Relaxed point defects in RuZn8Mg31O40 (P4/m)

Each is one defect in a periodic cell, named by the atoms that it adds and removes. Nearby atoms may have rearranged, and its site needn't be the most stable one. Unless it was free, the lattice is the bulk crystal's, which may come from another functional.

One interstitial H atom (HMg62O80Ru2Zn16, charge +1), loosely relaxed in r2SCAN:
161
Lattice="0 0 8.4543 13.3493 0 0 0 13.3493 0" pbc="T T T"
Mg 6.672 0 0
O 4.661 0.658 0.004
Mg 2.682 1.34 0.015
O 0.631 1.942 0.022
O 7.328 2.008 0.001
Zn 5.342 2.698 0.009
O 3.322 3.336 0.006
O 10 3.349 0
Zn 1.342 4.038 0.013
Mg 8.001 4.017 -0.001
O 6.014 4.708 0.002
O 12.69 4.665 0.004
Mg 4.009 5.344 0.005
Zn 10.649 5.35 0
O 2.012 6.014 0.005
O 8.642 6.023 -0.001
Mg 0.008 6.668 0.002
Mg 6.675 6.679 0.001
O 4.708 7.338 0.003
Zn 2.702 7.997 0.004
O 7.338 8.648 0
O 0.68 8.662 0.001
Mg 5.349 9.343 0.002
O 3.346 10.024 0.005
O 6.024 11.344 0.003
Zn 4.041 12.005 0.012
O 1.931 12.688 0.022
Ru 13.271 13.314 0.081
H 12.193 12.771 0.979
O 6.677 0.004 2.114
Mg 4.685 0.683 2.121
O 9.337 1.344 2.11
O 2.705 1.353 2.121
Mg 0.703 2.047 2.146
Mg 7.334 2.013 2.116
O 5.347 2.683 2.116
O 12.014 2.673 2.121
Mg 3.35 3.344 2.124
Mg 9.998 3.356 2.115
O 1.338 4.009 2.111
O 8.007 4.008 2.114
Mg 6.009 4.683 2.117
Mg 12.678 4.681 2.12
O 4.004 5.34 2.119
O 10.675 5.341 2.113
Mg 2.012 6.01 2.119
Mg 8.671 6.013 2.114
O 0.005 6.671 2.115
O 6.677 6.679 2.115
Mg 4.683 7.342 2.118
Mg 11.348 7.332 2.114
O 2.686 8.01 2.118
O 9.353 8.012 2.111
Mg 0.687 8.656 2.116
Mg 7.347 8.675 2.114
O 12.025 9.334 2.108
O 5.349 9.353 2.114
Mg 3.352 10.008 2.12
Mg 10.021 9.999 2.107
O 1.344 10.678 2.119
O 8.031 10.684 2.109
Mg 6.02 11.347 2.116
O 4.016 12.017 2.109
O 10.734 12.041 2.091
Mg 2.064 12.682 2.145
Mg 8.67 12.69 2.109
O 0.195 0.091 2.185
Mg 11.306 0.743 2.157
Mg 12.724 11.271 2.156
Mg 6.674 0.004 4.229
O 4.674 0.667 4.237
O 11.305 0.69 4.228
Mg 2.678 1.339 4.236
Zn 9.301 1.353 4.238
O 0.678 2.034 4.246
O 7.329 2.011 4.228
Zn 5.341 2.698 4.238
Mg 12.015 2.692 4.236
O 3.335 3.343 4.239
O 10.005 3.342 4.227
Zn 1.344 4.032 4.248
Mg 8.002 4.015 4.228
O 6.016 4.708 4.231
O 12.686 4.676 4.228
Mg 4.011 5.344 4.234
Zn 10.653 5.347 4.23
O 2.01 6.007 4.234
O 8.644 6.022 4.227
Mg 0.006 6.67 4.229
Mg 6.676 6.679 4.229
O 4.709 7.336 4.23
O 11.346 7.332 4.225
Zn 2.702 8.001 4.234
Mg 9.345 8.008 4.224
O 0.678 8.67 4.227
O 7.339 8.651 4.225
Mg 5.35 9.345 4.229
Zn 12.016 9.302 4.232
O 3.354 10.018 4.229
O 10.024 10.017 4.215
Mg 1.359 10.667 4.235
Zn 8.013 10.661 4.22
O 6.018 11.349 4.229
O 12.677 11.3 4.227
Zn 4.038 12.012 4.245
Mg 10.684 12.016 4.23
O 2.036 12.671 4.246
O 8.686 12.683 4.217
Ru 13.333 13.339 4.267
O 6.676 0.001 6.343
Mg 4.674 0.673 6.348
Mg 11.32 0.693 6.316
O 9.328 1.341 6.336
Mg 0.668 2.017 6.339
Mg 7.327 2.011 6.341
O 12.017 2.678 6.334
Mg 3.337 3.341 6.35
Mg 10.003 3.348 6.339
O 8.006 4.005 6.341
Mg 6.007 4.682 6.344
Mg 12.679 4.679 6.341
O 4.003 5.34 6.348
O 10.674 5.341 6.343
Mg 2.011 6.011 6.348
Mg 8.67 6.012 6.34
O 0.006 6.67 6.343
O 6.676 6.68 6.342
Mg 4.682 7.344 6.343
Mg 11.347 7.33 6.337
O 2.684 8.01 6.345
O 9.352 8.012 6.338
Mg 0.683 8.665 6.339
Mg 7.345 8.675 6.338
O 12.018 9.328 6.334
O 5.346 9.353 6.343
Mg 3.351 10.009 6.341
Mg 10.014 10.001 6.329
O 1.35 10.678 6.333
O 8.019 10.678 6.337
Mg 6.018 11.345 6.343
Mg 12.69 11.309 6.315
O 10.691 12.018 6.336
Mg 2.017 12.673 6.339
Mg 8.669 12.681 6.331
O 2.659 1.33 6.356
O 5.333 2.676 6.352
O 1.333 4 6.368
O 4.005 12.018 6.367
O 13.348 13.347 6.445
O 11.292 0.76 8.382
Zn 9.292 1.358 8.44
Zn 12.012 9.288 8.439
O 10.021 10.011 8.45
Mg 1.36 10.642 8.449
Zn 8.001 10.651 8.449
O 12.727 11.247 8.381
Mg 10.633 11.991 8.409
Mg 11.997 2.707 8.45
O 11.347 7.329 8.453
Mg 9.342 8.006 8.452
O 8.682 12.685 8.452

One interstitial H atom (HMg62O80Ru2Zn16, charge -1), loosely relaxed in r2SCAN:
161
Lattice="0 0 8.4543 13.3493 0 0 0 13.3493 0" pbc="T T T"
Mg 6.696 0.016 0.001
O 4.749 0.707 0.003
Zn 9.228 1.39 0
O 7.336 2.03 0.003
O 0.634 2.153 0.004
Zn 5.322 2.683 0.007
Mg 11.96 2.68 0.005
O 3.329 3.338 0.003
O 9.981 3.408 0.004
Zn 1.326 4.041 0.01
Mg 8 4.03 0.002
O 6.017 4.696 0.003
O 12.658 4.712 0.005
Mg 4.005 5.331 0.003
Zn 10.66 5.365 0.012
O 2.006 6.019 0.005
O 8.639 6.035 0.004
Mg 6.68 6.666 0.003
Mg 13.344 6.695 0.004
O 4.728 7.293 0.003
O 11.342 7.359 0.007
Zn 2.697 7.991 0.007
Mg 9.352 8.017 0.003
O 7.344 8.636 0.003
O 0.668 8.688 0.004
Mg 5.363 9.289 0.001
Zn 12.026 9.371 0.015
O 3.399 9.882 0.004
O 10.012 10.016 0.005
Zn 8.04 10.657 0.008
O 6.076 11.306 0.003
O 12.65 11.348 0.017
Zn 4.269 11.918 0.005
Mg 10.657 12.058 0.003
O 8.629 12.658 0.004
Ru 13.185 0.158 0.085
H 1.26 13.205 0.243
O 6.681 0.001 2.118
Mg 4.676 0.658 2.112
Mg 11.301 0.694 2.102
O 2.662 1.318 2.095
Mg 0.643 1.995 2.104
Mg 7.322 2.017 2.132
O 5.334 2.682 2.122
O 11.982 2.692 2.124
Mg 3.322 3.328 2.11
Mg 9.992 3.355 2.122
O 1.329 4.021 2.129
O 7.999 4.018 2.119
Mg 6 4.674 2.12
Mg 12.672 4.683 2.116
O 3.998 5.333 2.117
O 10.667 5.362 2.128
Mg 2 6.013 2.124
Mg 8.675 6.018 2.12
O -0.001 6.688 2.118
O 6.679 6.671 2.118
Mg 4.676 7.333 2.12
Mg 11.351 7.355 2.12
O 2.677 7.996 2.131
O 9.354 8.017 2.118
Mg 0.676 8.696 2.114
Mg 7.354 8.67 2.12
O 5.363 9.329 2.119
O 12.016 9.355 2.125
Mg 3.359 10.008 2.109
Mg 10.025 10.025 2.12
O 1.349 10.691 2.108
O 8.024 10.666 2.12
Mg 12.685 11.383 2.109
O 10.661 12.033 2.121
Mg 2.011 12.67 2.064
Mg 8.671 12.691 2.12
O 13.308 0.002 2.194
O 9.298 1.363 2.156
Mg 6.045 11.328 2.15
O 4.071 11.991 2.186
Mg 6.673 0.003 4.228
O 4.679 0.69 4.225
O 11.279 0.707 4.236
Mg 2.65 1.316 4.227
Zn 9.305 1.356 4.234
O 7.311 2.025 4.228
O 0.671 2.063 4.234
Zn 5.321 2.682 4.235
Mg 12 2.678 4.233
O 3.329 3.336 4.229
O 9.995 3.374 4.231
Zn 1.328 4.028 4.237
Mg 7.998 4.018 4.23
O 6.011 4.709 4.23
O 12.671 4.692 4.232
Mg 4 5.336 4.23
Zn 10.659 5.356 4.239
O 2.005 6.017 4.232
O 8.642 6.028 4.231
Mg -0.001 6.688 4.231
Mg 6.676 6.674 4.23
O 4.713 7.321 4.231
O 11.344 7.353 4.234
Zn 2.687 8.015 4.238
Mg 9.35 8.017 4.231
O 7.344 8.635 4.23
O 0.665 8.686 4.229
Mg 5.35 9.335 4.228
Zn 12.018 9.349 4.247
O 3.346 9.982 4.226
O 10.015 10.016 4.233
Mg 1.34 10.702 4.232
Zn 8.031 10.666 4.234
O 6.067 11.321 4.222
O 12.666 11.323 4.239
Zn 4.032 12.01 4.22
Mg 10.687 12.038 4.232
O 2.023 12.676 4.23
O 8.671 12.681 4.231
Ru 13.32 0.034 4.279
O 4.096 11.983 6.237
O 6.684 0.002 6.338
Mg 4.677 0.651 6.344
O 9.291 1.366 6.3
Mg 7.321 2.017 6.327
O 5.335 2.681 6.341
O 11.987 2.69 6.343
Mg 3.324 3.329 6.35
Mg 9.992 3.353 6.34
O 1.331 4.023 6.34
O 7.998 4.019 6.341
Mg 6 4.674 6.341
Mg 12.673 4.682 6.349
O 3.999 5.334 6.343
O 10.668 5.361 6.342
Mg 2 6.014 6.341
Mg 8.675 6.017 6.342
O -0.001 6.688 6.344
O 6.679 6.67 6.343
Mg 4.678 7.333 6.342
Mg 11.351 7.355 6.348
O 2.679 7.997 6.335
O 9.354 8.017 6.344
Mg 0.676 8.695 6.348
Mg 7.354 8.67 6.339
O 5.365 9.327 6.338
Mg 3.363 10.014 6.349
Mg 10.026 10.025 6.346
O 1.346 10.677 6.343
O 8.024 10.667 6.344
Mg 6.046 11.329 6.302
O 10.668 12.03 6.342
Mg 8.674 12.693 6.342
O -0.001 0.012 6.398
Mg 11.309 0.691 6.359
O 2.666 1.325 6.353
Mg 0.648 1.997 6.368
O 12.016 9.356 6.352
Mg 12.694 11.391 6.372
Mg 2.031 12.663 6.385
O 11.033 0.752 8.423
Mg 2.661 1.265 8.446
O 2.518 12.417 8.371
Mg 1.388 10.716 8.451

One interstitial H atom (HMg62O80Ru2Zn16, atomic moments summing to 1 μB), loosely relaxed in r2SCAN:
161
Lattice="0 0 8.4543 13.3493 0 0 0 13.3493 0" pbc="T T T"
O 4.667 0.664 0.004
Mg 2.656 1.329 0.014
O 0.631 1.977 0.021
O 7.331 2.008 0
Zn 5.334 2.689 0.006
O 3.328 3.339 0.004
Zn 1.33 4.019 0.01
O 6.015 4.708 0.001
O 12.678 4.673 0.002
Mg 4.005 5.341 0.002
O 2.01 6.01 0.004
O 8.64 6.024 -0.001
Mg 0.006 6.669 0
Mg 6.674 6.678 0
O 4.708 7.333 0.002
Zn 2.696 8 0.002
O 7.332 8.646 0
Mg 5.345 9.345 0.002
O 3.344 10.011 0.003
O 6.016 11.342 0.003
Zn 4.019 12.012 0.009
O 1.962 12.668 0.021
Mg 6.671 13.346 0
Ru 13.204 13.277 0.022
H 12.296 12.822 1.161
O 6.678 0.004 2.114
Mg 4.683 0.681 2.118
O 9.344 1.341 2.112
O 2.717 1.36 2.117
Mg 0.696 2.027 2.133
Mg 7.34 2.01 2.114
O 5.352 2.685 2.113
O 12.01 2.676 2.116
Mg 3.347 3.342 2.119
Mg 10.005 3.346 2.112
O 1.338 4.013 2.113
O 8.009 4.008 2.113
Mg 6.01 4.681 2.115
Mg 12.677 4.675 2.116
O 4.005 5.34 2.116
O 10.672 5.345 2.11
Mg 2.009 6.008 2.116
Mg 8.673 6.012 2.113
O 0.004 6.671 2.113
O 6.676 6.678 2.114
Mg 4.68 7.342 2.116
Mg 11.348 7.338 2.113
O 2.684 8.005 2.117
O 9.351 8.011 2.112
Mg 0.681 8.666 2.113
Mg 7.345 8.676 2.114
O 5.344 9.349 2.114
O 12.025 9.339 2.112
Mg 3.346 10.011 2.117
Mg 10.02 10.008 2.113
O 1.344 10.673 2.116
O 8.013 10.675 2.114
Mg 6.015 11.347 2.115
O 4.018 12.016 2.112
O 10.678 12.011 2.129
Mg 2.043 12.69 2.133
Mg 8.678 12.683 2.113
Mg 11.351 0.715 2.155
Mg 12.728 11.321 2.156
O 0.218 0.106 2.317
Mg 6.677 0.003 4.229
O 4.683 0.674 4.236
O 11.31 0.694 4.226
Mg 2.672 1.336 4.234
Zn 9.317 1.344 4.225
O 7.331 2.013 4.224
Zn 5.342 2.693 4.233
Mg 12.025 2.681 4.233
O 3.346 3.346 4.237
O 10.007 3.349 4.224
Zn 1.342 4.029 4.244
Mg 8.007 4.012 4.227
O 6.019 4.709 4.23
O 12.682 4.681 4.226
Mg 4.01 5.342 4.232
Zn 10.658 5.345 4.225
O 2.01 6.007 4.232
O 8.642 6.023 4.226
Mg 0.005 6.672 4.227
Mg 6.676 6.678 4.228
O 4.709 7.332 4.229
O 11.344 7.332 4.221
Zn 2.697 8.004 4.231
Mg 9.345 8.01 4.226
O 7.334 8.647 4.227
O 0.683 8.666 4.225
Mg 5.347 9.345 4.228
Zn 12.019 9.315 4.225
O 3.354 10.009 4.227
O 10.014 10.008 4.223
Mg 1.356 10.68 4.233
Zn 8.015 10.664 4.225
O 6.014 11.346 4.23
O 12.685 11.3 4.226
Zn 4.035 12.016 4.242
Mg 10.689 12.017 4.227
O 8.675 12.681 4.223
Ru 0.025 0.011 4.305
O 0.694 2.065 4.252
O 2.07 12.665 4.252
O 6.674 0.001 6.343
Mg 4.671 0.672 6.348
Mg 11.342 0.681 6.304
O 9.32 1.345 6.319
Mg 0.664 2.002 6.345
Mg 7.333 2.008 6.337
O 12.013 2.686 6.329
Mg 3.335 3.338 6.349
Mg 10.005 3.34 6.336
O 8.005 4.008 6.34
Mg 6.006 4.679 6.343
Mg 12.677 4.675 6.34
O 4.003 5.34 6.345
O 10.671 5.345 6.34
Mg 2.008 6.008 6.348
Mg 8.671 6.011 6.34
O 0.004 6.669 6.341
O 6.675 6.678 6.341
Mg 4.68 7.343 6.342
Mg 11.346 7.335 6.334
O 2.684 8.005 6.342
O 9.348 8.01 6.339
Mg 0.677 8.67 6.338
Mg 7.344 8.676 6.34
O 5.344 9.35 6.342
O 12.015 9.318 6.319
Mg 3.346 10.012 6.341
Mg 10.019 10.008 6.334
O 1.353 10.67 6.33
O 8.012 10.674 6.337
Mg 6.014 11.347 6.346
Mg 12.694 11.334 6.304
O 10.684 12.014 6.327
Mg 2.003 12.68 6.345
Mg 8.677 12.682 6.335
O 0.027 0.013 6.385
O 2.671 1.337 6.357
O 5.339 2.678 6.351
O 1.334 4.007 6.365
O 4.011 12.016 6.365
O 11.242 0.749 8.347
O 12.688 11.214 8.347
Zn 9.299 1.347 8.438
Mg 11.999 2.683 8.445
Zn 12.01 9.3 8.439
Mg 1.342 10.66 8.446
Mg 10.673 12.009 8.437
O 9.997 3.355 8.452
Mg 8.003 4.013 8.453
Zn 10.653 5.347 8.452
O 11.344 7.334 8.453
Mg 9.341 8.011 8.453
O 0.683 8.657 8.453
O 10.008 10.009 8.452
Zn 8.008 10.661 8.453
O 8.674 12.676 8.453
